Relaxed point defects in Pt5PbSi (P4/mmm)

Each is one defect in a periodic cell, named by the atoms that it adds and removes. Nearby atoms may have rearranged, and its site needn't be the most stable one. Unless it was free, the lattice is the bulk crystal's, which may come from another functional.

One Pt vacancy (Pb8Pt39Si8), relaxed in PBEsol:
55
Lattice="0 -7.9602 7.1547 -7.9602 0 7.1547 -15.9204 -15.9204 14.3094" pbc="T T T"
Si -3.98 -3.98 3.577
Si 0 -3.98 3.577
Si -3.98 0 3.577
Pt -1.991 -3.984 5.003
Pt -3.984 -1.991 5.003
Pt -7.96 -7.96 7.155
Pt -3.978 -7.96 7.155
Pb -1.901 -6.06 7.155
Pb -5.966 -5.966 7.155
Pt -7.96 -3.978 7.155
Pt -3.98 -3.98 7.155
Pb -6.06 -1.901 7.155
Pt -3.977 -9.951 9.307
Pt -7.96 -9.948 9.315
Pt -9.948 -7.96 9.315
Pt -5.973 -7.96 9.315
Pt -7.96 -5.973 9.315
Pt -9.951 -3.977 9.307
Si -11.94 -11.94 10.732
Si -7.96 -11.94 10.732
Si -11.94 -7.96 10.732
Si -7.96 -7.96 10.761
Pt -9.951 -11.937 12.157
Pt -5.969 -11.937 12.157
Pt -11.937 -9.951 12.157
Pt -7.96 -9.96 12.158
Pt -9.96 -7.96 12.158
Pt -5.96 -7.96 12.158
Pt -11.937 -5.969 12.157
Pt -7.96 -5.96 12.158
Pt -11.942 -15.92 14.309
Pb -14.02 -14.02 14.309
Pb -9.955 -13.926 14.309
Pt -15.92 -11.942 14.309
Pt -11.94 -11.94 14.309
Pb -13.926 -9.955 14.309
Pb -9.861 -9.861 14.309
Pt -15.92 -17.92 16.461
Pt -11.944 -17.911 16.461
Pt -17.92 -15.92 16.461
Pt -13.921 -15.92 16.461
Pt -15.92 -13.921 16.461
Pt -11.944 -13.93 16.461
Pt -17.911 -11.944 16.461
Pt -13.93 -11.944 16.461
Si -15.92 -15.92 17.858
Pt -13.93 -19.904 19.312
Pt -15.92 -17.908 19.303
Pt -17.908 -15.92 19.303
Pt -13.933 -15.92 19.303
Pt -19.904 -13.93 19.312
Pt -15.92 -13.933 19.303
Pb -17.915 -17.915 21.464
Pt -19.897 -21.89 23.616
Pt -21.89 -19.897 23.616
